Relaxed point defects in Zn3GaAl5S2Se10 (C2)

Each is one defect in a periodic cell, named by the atoms that it adds and removes. Nearby atoms may have rearranged, and its site needn't be the most stable one. Unless it was free, the lattice is the bulk crystal's, which may come from another functional.

One S vacancy (Al15Ga3S5Se30Zn9, charge +2), relaxed in r2SCAN+rVV10:
62
Lattice="0 -10.7806 0 -5.2048 -5.3903 -10.3903 10.4429 -5.3903 -5.224" pbc="T T T"
Se 3.555 -14.907 -14.763
Al 1.711 -16.218 -13.794
Se 6.139 -11.974 -13.806
Zn 4.182 -18.599 -13.543
Ga 4.413 -13.465 -13.026
Se 2.549 -12.038 -12.257
Se 2.734 -17.44 -12.052
Al 0.797 -13.516 -11.304
Zn 0.916 -8.094 -11.278
Se 5.168 -14.911 -11.245
Se -3.513 -9.483 -11.222
Se 7.75 -11.991 -10.485
Se -0.904 -6.625 -10.478
Se -0.775 -12.031 -10.352
Al 2.991 -11.052 -10.17
Se 1.808 -14.91 -9.578
Zn -2.613 -13.552 -9.648
Al 6.154 -13.475 -9.564
S 1.815 -9.381 -9.543
Al -2.558 -8.036 -9.524
Zn 6.369 -7.706 -9.144
Se -4.301 -12.013 -8.825
Se 4.294 -6.647 -8.796
Se 4.4 -12.042 -8.569
Al 8.713 -10.843 -8.614
Al -0.008 -5.475 -8.587
Se 7.017 -14.902 -7.886
Se -1.643 -9.463 -7.867
Se -1.796 -14.9 -7.742
Ga 2.591 -13.516 -7.742
Se 6.906 -9.523 -7.71
Zn 2.672 -8.156 -7.704
Se 0.856 -12.01 -7.013
Al -3.434 -10.788 -7.032
Se 9.523 -6.623 -7.024
Al 5.225 -5.426 -6.998
Se 0.969 -6.652 -6.823
Al -0.851 -13.479 -6.105
Zn 7.892 -13.511 -6.052
S 3.503 -9.559 -6.08
Al 7.828 -8.059 -6.055
Se 3.418 -14.922 -5.982
Zn -0.783 -8.092 -5.975
Se 6.048 -12.044 -5.276
Se -2.439 -11.957 -5.195
Al 1.742 -10.59 -5.197
Se 6.137 -6.659 -5.16
S 8.679 -14.955 -4.374
Zn 4.252 -8.112 -4.435
Se 0.068 -4.111 -4.372
Al 4.38 -13.435 -4.311
S 0.018 -9.502 -4.326
Se 2.532 -6.658 -3.573
Se 2.645 -12.003 -3.412
Se 5.297 -4.127 -2.691
Se 5.109 -9.531 -2.571
Zn 0.878 -8.174 -2.603
Ga 0.876 -2.656 -2.603
Al 3.495 -5.445 -1.826
Se -0.796 -6.667 -1.629
S 1.735 -9.533 -0.896
Al 0.01 -10.603 -0.029

One S vacancy (Al15Ga3S5Se30Zn9, charge -2), loosely relaxed in r2SCAN+rVV10:
62
Lattice="0 -10.7806 0 -5.2048 -5.3903 -10.3903 10.4429 -5.3903 -5.224" pbc="T T T"
Se 3.592 -14.887 -14.749
Se 5.893 -17.636 -13.835
Al 1.729 -16.209 -13.809
Se 6.09 -12.001 -13.822
Ga 4.273 -13.417 -12.952
Se 0.083 -9.464 -13.03
Zn 4.179 -19.388 -12.802
Al 6.904 -16.33 -12.181
Se 2.68 -17.406 -12.081
Se 2.598 -11.968 -12.141
Al 0.901 -13.432 -11.325
Se 5.174 -14.864 -11.215
Se -3.515 -9.502 -11.206
Zn 0.988 -8.06 -11.135
Al 3.973 -9.866 -10.673
Se -0.817 -12.051 -10.364
Se 7.795 -11.999 -10.443
Se -0.944 -6.658 -10.401
Se 7.751 -17.598 -10.346
Se 1.782 -14.893 -9.587
Zn -2.728 -13.469 -9.591
S 1.946 -9.476 -9.623
Zn 5.767 -8.552 -9.569
Al 6.076 -13.382 -9.517
Al -2.604 -8.067 -9.456
Se 4.4 -11.85 -8.809
Se 4.319 -6.63 -8.767
Al 8.731 -10.818 -8.577
Al -0.012 -5.424 -8.574
Se 7.046 -14.858 -7.923
Ga 2.727 -13.357 -7.911
Zn 2.625 -8.141 -7.863
Se -1.746 -9.55 -7.811
Se -1.79 -14.865 -7.734
Se 7.009 -9.516 -7.614
Al 5.27 -16.203 -7.045
Se 0.848 -12.01 -6.998
Se 0.922 -6.685 -6.841
Se 3.457 -14.854 -6.068
Zn 7.91 -13.491 -6.058
Al -0.909 -13.418 -6.07
S 3.459 -9.496 -6.104
Zn -0.824 -8.128 -5.973
Al 7.864 -8.026 -6.033
Se 6.037 -12.034 -5.281
Al 1.746 -10.595 -5.236
Se 6.145 -6.627 -5.167
S 8.656 -14.965 -4.487
Zn 4.284 -8.102 -4.455
Se 0.087 -4.097 -4.384
Al 4.398 -13.461 -4.34
S 0.022 -9.53 -4.325
Se 2.545 -6.643 -3.578
Se 2.664 -12.004 -3.434
Se 5.138 -9.483 -2.582
Zn 0.9 -8.191 -2.61
Ga 0.89 -2.658 -2.602
Al 3.516 -5.438 -1.82
Se -0.88 -1.214 -1.809
Se -0.745 -6.675 -1.635
S 1.754 -9.523 -0.879
Al 0.001 -10.583 -0.027

One S vacancy (Al15Ga3S5Se30Zn9, charge -1, atomic moments summing to 0.5 μB), relaxed in r2SCAN+rVV10:
62
Lattice="0 -10.7806 0 -5.2048 -5.3903 -10.3903 10.4429 -5.3903 -5.224" pbc="T T T"
Se 3.57 -14.885 -14.765
Se 5.908 -17.627 -13.85
Al 1.741 -16.221 -13.791
Se 6.127 -11.995 -13.806
Ga 4.315 -13.411 -12.982
Se -0.018 -14.836 -12.946
Zn 4.256 -19.239 -12.78
Al 6.913 -16.313 -12.19
Se 2.651 -11.925 -12.16
Se 2.681 -17.431 -12.04
Al 0.918 -13.375 -11.302
Se 5.177 -14.865 -11.227
Se -3.511 -9.494 -11.206
Zn 0.952 -8.096 -11.156
Al 3.869 -10.031 -10.636
Se 7.793 -12.005 -10.464
Se -0.929 -6.658 -10.424
Se 7.731 -17.608 -10.348
Se -0.821 -12.032 -10.349
Zn 5.788 -8.448 -9.719
Se 1.8 -14.851 -9.581
Zn -2.708 -13.487 -9.609
S 1.898 -9.503 -9.608
Al 6.102 -13.397 -9.517
Al -2.584 -8.065 -9.465
Se 4.418 -11.881 -8.753
Se 4.309 -6.674 -8.797
Al 8.701 -10.838 -8.577
Al 0.008 -5.431 -8.589
Se 7.047 -14.864 -7.898
Ga 2.695 -13.337 -7.885
Se -1.737 -9.548 -7.812
Zn 2.616 -8.166 -7.845
Se -1.769 -14.869 -7.748
Se 6.941 -9.503 -7.711
Al 5.266 -16.224 -7.067
Se 0.83 -12.002 -6.999
Se 0.941 -6.682 -6.845
Se 3.462 -14.842 -6.095
Al -0.905 -13.438 -6.063
S 3.459 -9.511 -6.091
Al 7.822 -8.049 -6.08
Zn 7.918 -13.501 -6
Zn -0.806 -8.122 -5.979
Se 6.046 -12.03 -5.269
Al 1.742 -10.601 -5.217
Se 6.139 -6.629 -5.18
S 8.699 -14.943 -4.379
Zn 4.279 -8.103 -4.447
Se 0.069 -4.108 -4.362
Al 4.391 -13.453 -4.342
S 0.015 -9.528 -4.325
Se 2.535 -6.651 -3.584
Se 2.666 -12.002 -3.416
Se 5.275 -4.095 -2.664
Zn 0.882 -8.18 -2.605
Ga 0.884 -2.653 -2.599
Al 3.502 -5.447 -1.825
Se -0.897 -1.223 -1.804
Se -0.764 -6.669 -1.616
S 1.732 -9.526 -0.882
Al -0.002 -10.599 -0.007

One Se vacancy (Al15Ga3S6Se29Zn9, charge +2), relaxed in r2SCAN+rVV10:
62
Lattice="0 -10.7806 0 -5.2048 -5.3903 -10.3903 10.4429 -5.3903 -5.224" pbc="T T T"
S 3.518 -20.298 -14.735
Se 6.004 -17.405 -14.006
Al 1.733 -16.227 -13.802
Se 6.134 -11.987 -13.806
Zn 4.373 -18.958 -13.027
Ga 4.362 -13.451 -13.039
Se -0.046 -14.872 -12.928
Se 2.603 -11.963 -12.284
Se 2.74 -17.413 -12.05
Al 0.881 -13.364 -11.364
S -3.441 -14.922 -11.251
Se 5.192 -14.873 -11.252
S 5.238 -9.511 -11.296
Se -3.518 -9.489 -11.194
Zn 1.086 -8.143 -11.227
Se 7.772 -12.009 -10.476
Al 3.512 -10.626 -10.468
Se -0.811 -12.025 -10.365
Se -0.843 -6.745 -10.415
Se 1.848 -14.83 -9.615
Zn -2.726 -13.446 -9.635
Zn 6.016 -8.093 -9.646
Al 6.1 -13.44 -9.518
S 1.798 -9.553 -9.519
Al -2.611 -8.043 -9.469
Al -0.261 -15.739 -9.082
Se 4.231 -6.62 -8.796
Se 4.394 -11.982 -8.627
Al 8.69 -10.823 -8.576
Se 7.015 -14.878 -7.876
Zn 3.079 -8.5 -7.948
Ga 2.631 -13.391 -7.766
Se -1.628 -9.49 -7.831
Se 6.889 -9.476 -7.771
Se -1.856 -14.878 -7.671
Se 0.822 -11.976 -7.009
Al -3.457 -10.85 -7.021
Se 9.537 -6.615 -7.025
Al 5.24 -5.444 -7.019
Al 7.801 -8.046 -6.105
Se 3.392 -14.91 -6.048
Zn 7.902 -13.502 -5.982
Al -0.879 -13.402 -6.035
S 3.497 -9.529 -6.001
Zn -1.227 -8.476 -5.666
Se 6.029 -12.042 -5.27
Al 1.752 -10.634 -5.191
Se 6.146 -6.625 -5.162
Se -2.565 -12.005 -5.129
Se 8.75 -9.5 -4.41
Zn 4.296 -8.059 -4.383
Se 0.057 -4.112 -4.381
Al 4.383 -13.466 -4.325
S 0.084 -9.536 -4.224
Se 2.517 -6.631 -3.598
Se 2.66 -12.022 -3.402
Se 5.302 -4.11 -2.663
Ga 0.875 -2.66 -2.585
Zn 0.912 -8.123 -2.525
Al 3.486 -5.419 -1.837
Se -0.802 -6.654 -1.611
Al -0.001 -10.59 -0.012

One Se vacancy (Al15Ga3S6Se29Zn9, charge -2), relaxed in r2SCAN+rVV10:
62
Lattice="0 -10.7806 0 -5.2048 -5.3903 -10.3903 10.4429 -5.3903 -5.224" pbc="T T T"
Al 5.22 -21.372 -15.578
S 3.507 -20.277 -14.686
Se 3.542 -14.885 -14.741
Se 5.98 -17.398 -13.924
Al 1.695 -16.214 -13.765
Se 6.084 -12.035 -13.797
Se 0.12 -9.512 -13.03
Zn 4.31 -18.91 -12.934
Ga 4.279 -13.443 -12.918
Se 2.64 -17.377 -11.961
Se 2.434 -12.31 -11.884
S 5.147 -9.54 -11.282
Se 5.242 -14.854 -11.187
Zn 0.917 -8.127 -11.138
Al 0.677 -14.007 -10.852
Se -1.028 -6.709 -10.554
Se -0.81 -12.115 -10.332
Al 3.492 -10.704 -10.317
Zn -2.723 -13.455 -9.557
Zn 5.999 -8.118 -9.649
Al 6.167 -13.358 -9.488
S 1.783 -9.515 -9.507
Al -2.614 -8.085 -9.515
Al 0.054 -15.888 -9.054
Se 4.334 -6.603 -8.762
Al 8.714 -10.808 -8.614
Se 4.486 -11.98 -8.535
Ga 2.535 -13.812 -8.258
Se 7.083 -14.871 -7.873
Se -1.654 -9.47 -7.855
Se -1.773 -14.871 -7.773
Se 6.933 -9.468 -7.753
Zn 2.609 -8.088 -7.849
Se 0.945 -6.426 -7.19
Al 5.27 -16.171 -6.972
Se 0.888 -12.042 -7.005
Al -3.425 -10.81 -6.972
Al -0.843 -13.403 -6.148
S 3.443 -9.451 -6.128
Al 7.832 -8.052 -6.082
Zn -0.661 -7.935 -6.121
Se 3.51 -14.883 -6.003
Zn 7.916 -13.503 -5.988
Al 1.723 -10.604 -5.292
Se -2.595 -6.6 -5.267
Se 6.067 -12.042 -5.24
Se -2.549 -12.068 -5.148
Se 6.191 -6.641 -5.14
Zn 4.283 -8.094 -4.455
S 0.061 -9.389 -4.429
Se 0.063 -4.085 -4.39
Al 4.398 -13.482 -4.328
Se 2.542 -6.653 -3.581
Se 2.656 -11.985 -3.449
Se 5.116 -9.497 -2.61
Zn 0.877 -8.158 -2.611
Ga 0.922 -2.661 -2.626
Al 3.563 -5.508 -1.813
Se -0.872 -1.23 -1.779
Se -0.794 -6.647 -1.628
Se 1.701 -4.149 -0.863
S 1.683 -9.487 -0.847

One Se vacancy (Al15Ga3S6Se29Zn9, charge +1, atomic moments summing to 0.4 μB), relaxed in r2SCAN+rVV10:
62
Lattice="0 -10.7806 0 -5.2048 -5.3903 -10.3903 10.4429 -5.3903 -5.224" pbc="T T T"
S 3.526 -20.301 -14.726
Se 5.996 -17.39 -13.995
Al 1.736 -16.231 -13.8
Se 6.143 -12.01 -13.801
Zn 4.369 -18.947 -13.016
Se -0.027 -14.867 -12.951
Ga 4.345 -13.435 -13.019
Se 2.556 -12.007 -12.236
Se 2.72 -17.426 -12.04
S 5.227 -9.517 -11.296
S -3.438 -14.904 -11.21
Se 5.18 -14.864 -11.236
Al 0.833 -13.441 -11.241
Se -3.53 -9.509 -11.208
Zn 1.04 -8.141 -11.204
Se 7.782 -12.012 -10.478
Al 3.505 -10.644 -10.466
Al -5.193 -15.989 -10.382
Se -0.859 -6.803 -10.413
Se -0.815 -11.95 -10.343
Zn 6.033 -8.1 -9.655
Al -0.506 -15.402 -9.556
Se 1.885 -14.863 -9.56
Zn -2.688 -13.434 -9.557
Al 6.097 -13.425 -9.514
S 1.802 -9.558 -9.52
Al -2.591 -8.067 -9.48
Se 4.252 -6.63 -8.795
Se 4.406 -11.968 -8.61
Al 8.707 -10.825 -8.584
Zn 3.081 -8.502 -7.959
Se 7.015 -14.871 -7.876
Ga 2.637 -13.421 -7.789
Se -1.643 -9.509 -7.806
Se 6.914 -9.474 -7.769
Se -1.85 -14.91 -7.661
Se 0.837 -11.989 -7.003
Al -3.473 -10.85 -6.998
Al 5.243 -5.441 -7.015
Al -0.888 -13.434 -6.083
Al 7.821 -8.048 -6.098
Se 3.423 -14.897 -6.032
Zn 7.908 -13.51 -5.978
S 3.491 -9.519 -6.003
Zn -1.223 -8.485 -5.658
Se 6.04 -12.042 -5.274
Al 1.756 -10.652 -5.195
Se 6.161 -6.629 -5.169
Se -2.548 -12.016 -5.129
Se 8.756 -9.5 -4.395
Zn 4.309 -8.06 -4.386
Se 0.059 -4.108 -4.384
Al 4.401 -13.465 -4.313
S 0.105 -9.531 -4.217
Se 2.525 -6.634 -3.604
Se 2.671 -12.021 -3.396
Se 5.313 -4.125 -2.674
Ga 0.884 -2.667 -2.59
Zn 0.942 -8.127 -2.512
Al 3.492 -5.416 -1.84
Se -0.892 -1.221 -1.795
Se -0.798 -6.669 -1.619

One Se vacancy (Al15Ga3S6Se29Zn9, charge -1, atomic moments summing to 0.6 μB), relaxed in r2SCAN+rVV10:
62
Lattice="0 -10.7806 0 -5.2048 -5.3903 -10.3903 10.4429 -5.3903 -5.224" pbc="T T T"
Al 5.207 -21.373 -15.588
Se 3.535 -14.897 -14.75
S 3.5 -20.277 -14.686
Se 5.988 -17.412 -13.94
Al 1.702 -16.225 -13.754
Se 6.105 -12.008 -13.8
Ga 4.312 -13.44 -12.96
Zn 4.333 -18.926 -12.94
Se -0.061 -14.89 -12.922
Se 2.67 -17.39 -11.966
Se 2.466 -12.246 -11.964
S 5.164 -9.554 -11.272
Se 5.222 -14.865 -11.214
Se -3.478 -9.504 -11.242
Zn 0.935 -8.12 -11.161
Al 0.786 -13.855 -10.883
Se -0.954 -6.648 -10.522
Se -0.813 -12.105 -10.322
Al 3.469 -10.675 -10.347
Zn 6.008 -8.117 -9.652
Zn -2.735 -13.47 -9.596
Al 6.155 -13.409 -9.498
S 1.768 -9.508 -9.506
Al -2.582 -8.04 -9.513
Al 0.104 -15.934 -8.912
Se 4.322 -6.61 -8.785
Se 4.378 -12.071 -8.572
Al 8.703 -10.82 -8.607
Ga 2.465 -13.722 -8.141
Se 7.08 -14.879 -7.863
Se -1.647 -9.46 -7.866
Se -1.754 -14.866 -7.791
Se 6.91 -9.484 -7.762
Zn 2.636 -8.113 -7.835
Se 0.965 -6.482 -7.097
Al 5.262 -16.189 -7
Se 0.876 -12.043 -7.019
Al -3.426 -10.807 -6.998
Se 9.544 -6.621 -7.01
Se 3.46 -14.879 -6.06
Al -0.858 -13.421 -6.125
S 3.479 -9.474 -6.109
Al 7.813 -8.065 -6.086
Zn -0.708 -7.972 -6.089
Zn 7.92 -13.491 -5.981
Se 6.057 -12.026 -5.251
Al 1.747 -10.596 -5.278
Se -2.632 -6.609 -5.256
Se -2.549 -12.056 -5.161
Se 6.169 -6.644 -5.153
Al 4.382 -13.466 -4.356
S 0.054 -9.422 -4.423
Zn 4.286 -8.103 -4.416
Se 0.062 -4.096 -4.381
Se 2.54 -6.653 -3.581
Se 2.649 -11.994 -3.456
Se 5.306 -4.11 -2.67
Zn 0.876 -8.169 -2.618
Ga 0.897 -2.655 -2.616
Al 3.558 -5.498 -1.819
Se -0.782 -6.65 -1.631
S 1.681 -9.51 -0.867

One Zn vacancy (Al15Ga3S6Se30Zn8, charge -1, atomic moments summing to 0.6 μB), relaxed in r2SCAN+rVV10:
62
Lattice="0 -10.7806 0 -5.2048 -5.3903 -10.3903 10.4429 -5.3903 -5.224" pbc="T T T"
Se 3.58 -14.911 -14.772
S 3.499 -20.305 -14.736
Al 1.742 -16.223 -13.784
Zn 4.396 -18.943 -13.039
Se -0.025 -14.874 -12.952
Ga 4.384 -13.415 -13.022
Se 2.594 -12.01 -12.209
Se 2.719 -17.451 -12.05
Se 5.196 -14.895 -11.27
Al 0.808 -13.391 -11.272
S 5.214 -9.519 -11.286
Se -3.477 -9.499 -11.225
Zn 0.952 -8.101 -11.169
Se 7.788 -12.017 -10.475
Se -0.856 -12.087 -10.35
Al 3.48 -10.59 -10.422
Se -0.901 -6.616 -10.444
Se 1.797 -14.87 -9.587
Zn 6.022 -8.106 -9.64
Al 6.138 -13.454 -9.549
S 1.764 -9.514 -9.521
Al -2.556 -8.041 -9.522
Se -4.218 -12.264 -8.776
Se 4.28 -6.657 -8.774
Se 4.399 -12.014 -8.641
Al 8.698 -10.841 -8.594
Se -4.296 -6.602 -8.628
Al -0.08 -5.344 -8.572
Se 7.03 -14.876 -7.869
Se -1.676 -9.49 -7.86
Se -1.857 -14.781 -7.764
Ga 2.607 -13.432 -7.818
Se 6.9 -9.503 -7.763
Zn 2.592 -8.156 -7.804
Se 0.836 -12.007 -6.982
Al -3.44 -10.882 -7.034
Se 9.51 -6.637 -7.007
Al 5.249 -5.445 -7.026
Se 0.921 -6.622 -6.862
Al -0.909 -13.471 -6.086
S 3.453 -9.517 -6.093
Al 7.807 -8.081 -6.096
Se 3.443 -14.873 -6.041
Zn 7.917 -13.494 -5.983
Zn -0.787 -8.101 -5.998
Se 6.042 -12.022 -5.264
Al 1.727 -10.59 -5.201
Se 6.137 -6.664 -5.166
Se -2.553 -12.028 -5.126
Zn 4.246 -8.118 -4.421
Al 4.379 -13.434 -4.317
S 0.007 -9.496 -4.34
Se 0.059 -4.095 -4.347
Se 2.52 -6.653 -3.591
Se 2.647 -11.991 -3.404
Se 5.271 -4.085 -2.662
Zn 0.911 -8.23 -2.554
Ga 0.873 -2.649 -2.572
Al 3.542 -5.519 -1.801
Se -0.779 -6.673 -1.629
S 1.722 -9.507 -0.862
Al 0.015 -10.546 -0.046

One Ga vacancy (Al15Ga2S6Se30Zn9, charge -3), loosely relaxed in r2SCAN+rVV10:
62
Lattice="0 -10.7806 0 -5.2048 -5.3903 -10.3903 10.4429 -5.3903 -5.224" pbc="T T T"
S 3.558 -20.307 -14.752
Se 3.546 -14.835 -14.736
Se 6.044 -17.439 -13.94
Al 1.805 -16.119 -13.852
Se 6.077 -12.071 -13.83
Zn 4.364 -18.964 -13.013
Se -0.055 -14.882 -12.917
Al 6.918 -16.118 -12.179
Se 2.645 -12.068 -12.202
Se 2.677 -17.445 -12.093
Se 5.181 -14.826 -11.3
Al 0.927 -13.347 -11.346
S 5.17 -9.529 -11.276
Se -3.488 -9.476 -11.22
Zn 0.992 -8.121 -11.18
Se 7.786 -12.046 -10.451
Al 3.414 -10.686 -10.486
Se -0.839 -12.059 -10.363
Se -0.876 -6.663 -10.444
Al -5.131 -16.075 -10.322
Zn 5.998 -8.113 -9.668
Se 1.778 -14.865 -9.583
Zn -2.713 -13.505 -9.624
Al 6.095 -13.541 -9.616
S 1.773 -9.515 -9.505
Al -2.639 -7.954 -9.459
Se 4.271 -6.65 -8.786
Se 4.423 -12.013 -8.622
Al 8.66 -10.846 -8.598
Al -0.004 -5.433 -8.599
Se -1.664 -9.49 -7.884
Se 7.032 -14.861 -7.849
Ga 2.656 -13.436 -7.843
Se 6.902 -9.464 -7.788
Zn 2.63 -8.173 -7.813
Se -1.798 -14.889 -7.74
Se 0.851 -12.023 -6.991
Se 9.509 -6.623 -7.021
Al 5.269 -5.458 -7.041
Se 0.944 -6.663 -6.842
Se 3.444 -14.89 -6.053
Al -0.902 -13.454 -6.085
S 3.463 -9.512 -6.068
Zn 7.932 -13.503 -5.969
Zn -0.822 -8.118 -6.017
Al 7.838 -8.149 -6.019
Se -2.556 -12.047 -5.168
Se 6.039 -12.047 -5.248
Al 1.743 -10.604 -5.205
Se 6.141 -6.659 -5.188
Zn 4.306 -8.119 -4.39
Se 0.045 -4.109 -4.359
Al 4.391 -13.459 -4.326
S 0.028 -9.506 -4.34
Se 2.542 -6.657 -3.576
Se 2.638 -12.026 -3.422
Se 5.29 -4.118 -2.676
Zn 0.859 -8.164 -2.595
Ga 0.834 -2.658 -2.569
Al 3.495 -5.436 -1.816
Se -0.786 -6.646 -1.628
S 1.717 -9.514 -0.908

One Ga vacancy (Al15Ga2S6Se30Zn9, charge -2, atomic moments summing to 0.6 μB), loosely relaxed in r2SCAN+rVV10:
62
Lattice="0 -10.7806 0 -5.2048 -5.3903 -10.3903 10.4429 -5.3903 -5.224" pbc="T T T"
S 3.548 -20.313 -14.735
Se 6.032 -17.433 -13.954
Al 1.799 -16.133 -13.83
Se 6.055 -12.129 -13.83
Zn 4.365 -18.963 -13.009
Se -0.042 -14.874 -12.922
Al 6.936 -16.141 -12.192
Se 2.654 -12.102 -12.219
Se 2.701 -17.428 -12.071
Se 5.198 -14.793 -11.32
Al 0.91 -13.353 -11.327
S 5.18 -9.542 -11.287
Se -3.489 -9.483 -11.231
Zn 0.995 -8.113 -11.185
Se 7.783 -12.057 -10.456
Al 3.437 -10.705 -10.485
Se -0.885 -6.655 -10.462
Al -5.16 -16.078 -10.33
Se -0.833 -12.044 -10.345
Zn 5.994 -8.113 -9.679
Se 1.776 -14.867 -9.577
Zn -2.705 -13.493 -9.616
Al 6.102 -13.53 -9.573
S 1.793 -9.514 -9.528
Al -2.609 -7.986 -9.478
Se 4.282 -6.629 -8.804
Se 4.421 -12.014 -8.605
Al 8.651 -10.833 -8.606
Al -0.005 -5.445 -8.602
Se -1.658 -9.493 -7.875
Se 7.04 -14.873 -7.837
Ga 2.642 -13.434 -7.83
Se 6.881 -9.469 -7.794
Zn 2.631 -8.167 -7.824
Se -1.802 -14.9 -7.747
Se 0.838 -12.022 -6.991
Se 9.512 -6.614 -7.035
Al 5.264 -5.457 -7.031
Se 0.956 -6.659 -6.842
Al -0.917 -13.45 -6.086
S 3.46 -9.509 -6.078
Al 7.821 -8.116 -6.066
Se 3.449 -14.881 -6.042
Zn 7.917 -13.509 -5.952
Zn -0.804 -8.115 -6.01
Se 6.049 -12.028 -5.256
Se -2.563 -12.036 -5.152
Al 1.741 -10.601 -5.203
Se 6.139 -6.661 -5.175
Se 8.761 -9.442 -4.383
Zn 4.29 -8.12 -4.397
Se 0.037 -4.11 -4.368
Al 4.403 -13.446 -4.322
S 0.028 -9.499 -4.33
Se 2.531 -6.661 -3.57
Se 2.642 -12.024 -3.417
Se 5.296 -4.116 -2.671
Zn 0.862 -8.167 -2.577
Ga 0.839 -2.657 -2.582
Al 3.504 -5.445 -1.816
Se -0.81 -6.635 -1.618
S 1.707 -9.519 -0.878

One Al vacancy (Al14Ga3S6Se30Zn9, charge -3), loosely relaxed in r2SCAN+rVV10:
62
Lattice="0 -10.7806 0 -5.2048 -5.3903 -10.3903 10.4429 -5.3903 -5.224" pbc="T T T"
S 3.528 -20.311 -14.729
Al 1.741 -16.221 -13.784
Zn 4.424 -18.949 -13.032
Ga 4.374 -13.418 -13.013
Se -0.023 -14.855 -12.941
Se 2.582 -11.991 -12.192
Se 2.712 -17.457 -12.059
Se 5.204 -14.865 -11.275
S 5.218 -9.505 -11.289
Al 0.866 -13.439 -11.241
Se -3.497 -9.473 -11.212
Zn 0.972 -8.125 -11.175
Se -0.872 -6.663 -10.467
Se -0.83 -12.052 -10.354
Se 7.821 -12.031 -10.438
Al 3.52 -10.59 -10.399
Zn 6.134 -8.008 -9.709
Se 1.813 -14.869 -9.561
Al 6.161 -13.452 -9.55
Zn -2.652 -13.632 -9.498
S 1.78 -9.531 -9.531
Al -2.535 -8.052 -9.501
Se -4.399 -12.041 -8.795
Se 4.28 -6.687 -8.772
Se 4.418 -12.027 -8.644
Se -4.281 -6.602 -8.588
Al -0.114 -5.361 -8.569
Se 7.034 -14.888 -7.864
Ga 2.52 -13.323 -7.776
Se -1.685 -9.492 -7.841
Se 6.9 -9.488 -7.765
Zn 2.603 -8.173 -7.789
Se -1.787 -14.87 -7.686
Al 5.227 -16.216 -7.051
Se 0.777 -12.062 -6.93
Al -3.414 -10.941 -6.948
Se 0.936 -6.657 -6.883
Se 3.451 -14.86 -6.067
S 3.482 -9.517 -6.077
Al 7.8 -8.049 -6.138
Zn 7.914 -13.513 -5.997
Zn -0.771 -8.114 -5.981
Al 1.732 -10.674 -5.295
Se -2.508 -12.046 -5.178
Se 6.043 -12.045 -5.243
Se 6.139 -6.639 -5.184
Se 8.738 -9.479 -4.394
Zn 4.259 -8.103 -4.436
Se -0.009 -4.046 -4.408
Al 4.349 -13.453 -4.322
S 0.065 -9.515 -4.342
Se 2.535 -6.646 -3.578
Se 2.65 -12.019 -3.402
Al -1.664 -5.363 -3.388
Se 5.277 -4.113 -2.671
Ga 0.84 -2.749 -2.695
Zn 0.863 -8.177 -2.615
Al 3.487 -5.452 -1.805
Se -0.888 -1.24 -1.775
Se -0.804 -6.677 -1.628
S 1.712 -9.516 -0.897
Al 0.013 -10.612 -0.011

One Al vacancy (Al14Ga3S6Se30Zn9, charge -2, atomic moments summing to 0.6 μB), relaxed in r2SCAN+rVV10:
62
Lattice="0 -10.7806 0 -5.2048 -5.3903 -10.3903 10.4429 -5.3903 -5.224" pbc="T T T"
S 3.519 -20.316 -14.729
Se 5.998 -17.417 -14.041
Al 1.741 -16.23 -13.796
Zn 4.389 -18.946 -13.027
Ga 4.38 -13.437 -13.001
Se 0.067 -9.481 -13.024
Se -0.022 -14.867 -12.944
Se 2.585 -12.016 -12.184
Se 2.71 -17.434 -12.047
S 5.193 -9.517 -11.296
Se 5.212 -14.888 -11.242
Al 0.851 -13.447 -11.244
Se -3.486 -9.462 -11.207
Zn 0.956 -8.073 -11.154
Se 7.83 -12.021 -10.436
Al 3.492 -10.591 -10.393
Se -0.896 -6.599 -10.391
Se -0.829 -12.047 -10.333
Zn 6.109 -8.066 -9.686
Zn -2.69 -13.564 -9.562
Se 1.785 -14.86 -9.529
Al 6.169 -13.433 -9.543
S 1.764 -9.503 -9.527
Al -2.547 -8.043 -9.49
Se 4.31 -6.679 -8.791
Se 4.436 -12.008 -8.639
Se -4.296 -6.598 -8.588
Al -0.1 -5.311 -8.489
Se 7.059 -14.923 -7.914
Ga 2.565 -13.321 -7.764
Se -1.672 -9.489 -7.84
Se 6.917 -9.493 -7.756
Zn 2.61 -8.158 -7.794
Se -1.913 -14.819 -7.661
Al 5.246 -16.218 -7.049
Al -3.435 -10.9 -7.014
Se 0.814 -12.06 -6.946
Se 0.945 -6.639 -6.843
Se 3.473 -14.864 -6.061
S 3.479 -9.495 -6.075
Al 7.801 -8.036 -6.126
Zn 7.921 -13.535 -6.012
Zn -0.765 -8.109 -5.968
Se -2.433 -12.335 -5.45
Se 6.053 -12.058 -5.263
Al 1.741 -10.67 -5.293
Se 6.143 -6.626 -5.17
Se 8.74 -9.474 -4.39
Zn 4.267 -8.096 -4.428
Se 0.026 -4.078 -4.39
Al 4.364 -13.45 -4.313
S 0.047 -9.538 -4.345
Se 2.538 -6.65 -3.572
Se 2.659 -12.012 -3.402
Al -1.648 -5.374 -3.373
Ga 0.854 -2.74 -2.693
Zn 0.864 -8.183 -2.625
Al 3.486 -5.453 -1.8
Se -0.893 -1.239 -1.799
Se -0.797 -6.693 -1.618
S 1.714 -9.522 -0.896
Al 0 -10.612 -0.021
